Relaxed structures: F-43m CdS(110) on C2/m SrBi2O4(100)

1 cell of CdS(110) on 1 of SrBi2O4(100), with [1-10] along [010]; the film is strained by +4.6% and +3.0% in the plane and −3.6% along its normal. The learned potential PET-MAD placed the film on the substrate, for up to three pairs of terminations. DFT then relaxed up to 6 Å on each side of the interface, with the rest of the substrate held and the rest of the film rigid, and the same atoms of each slab alone.

The interface (8 Bi, 11 Cd, 16 O, 11 S and 4 Sr atoms), relaxed in r2SCAN+rVV10:
50
Lattice="4.3374 0 0 0 6.0357 0 0 0 51.84" pbc="T T F"
Bi 2.169 3.102 6.629
O 0.003 3.734 6.927
O 2.171 5.21 6.973
Bi 4.337 5.894 7.054
O 2.171 2.382 8.523
O 0.001 5.843 9.068
Sr 0.001 3.428 9.687
Sr 2.17 0.557 10.209
O 2.169 4.189 10.837
O 0 1.597 11.377
Bi 2.169 4.112 12.852
O 2.169 0.244 13.004
O 0 4.797 12.998
Bi 0 0.891 13.291
Bi 0 3.786 16.18
O 2.169 4.433 16.466
O 0 5.916 16.472
Bi 2.169 0.565 16.619
O 0 3.08 18.094
O 2.168 0.505 18.63
Sr 2.168 4.106 19.213
Sr 4.337 1.269 19.821
O 0 4.909 20.342
O 2.168 2.291 21.037
Bi 0 4.755 22.375
O 4.337 0.875 22.494
Bi 2.168 1.566 22.961
O 2.169 5.371 23.048
S 0.001 3.324 25.257
Cd 2.17 4.645 25.314
S 2.17 0.361 27.146
Cd 0.002 1.757 27.22
S 0.001 3.383 29.198
Cd 2.17 4.786 29.164
S 2.17 0.348 31.166
Cd 0.002 1.762 31.167
S 0.001 3.365 33.164
Cd 2.171 4.78 33.165
S 2.17 0.348 35.162
Cd 0.002 1.762 35.163
S 0.001 3.365 37.16
Cd 2.171 4.78 37.161
S 2.17 0.348 39.158
Cd 0.002 1.762 39.159
Cd 2.172 4.745 41.099
S 0.003 3.334 41.174
S 2.174 0.315 43.125
Cd 0.006 1.716 43.235
Cd 2.175 4.333 44.636
S 0.007 3.267 45.22

The strained slab of F-43m CdS(110) alone (11 Cd and 11 S atoms), relaxed in r2SCAN+rVV10:
22
Lattice="4.3374 0 0 0 6.0357 0 0 0 33.6" pbc="T T F"
S 0.005 3.267 6.743
Cd 2.174 4.332 7.327
Cd 0.004 1.714 8.727
S 2.172 0.315 8.837
S 0.003 3.332 10.788
Cd 2.172 4.744 10.86
S 2.17 0.347 12.803
Cd 0.001 1.761 12.804
S 0.001 3.365 14.801
Cd 2.17 4.779 14.802
S 2.17 0.347 16.799
Cd 0.001 1.761 16.8
S 0.001 3.365 18.796
Cd 2.17 4.779 18.797
S 2.17 0.347 20.794
Cd 0.001 1.761 20.795
Cd 2.172 4.745 22.736
S 0.003 3.333 22.811
S 2.173 0.314 24.761
Cd 0.006 1.715 24.872
Cd 2.175 4.332 26.272
S 0.007 3.266 26.857
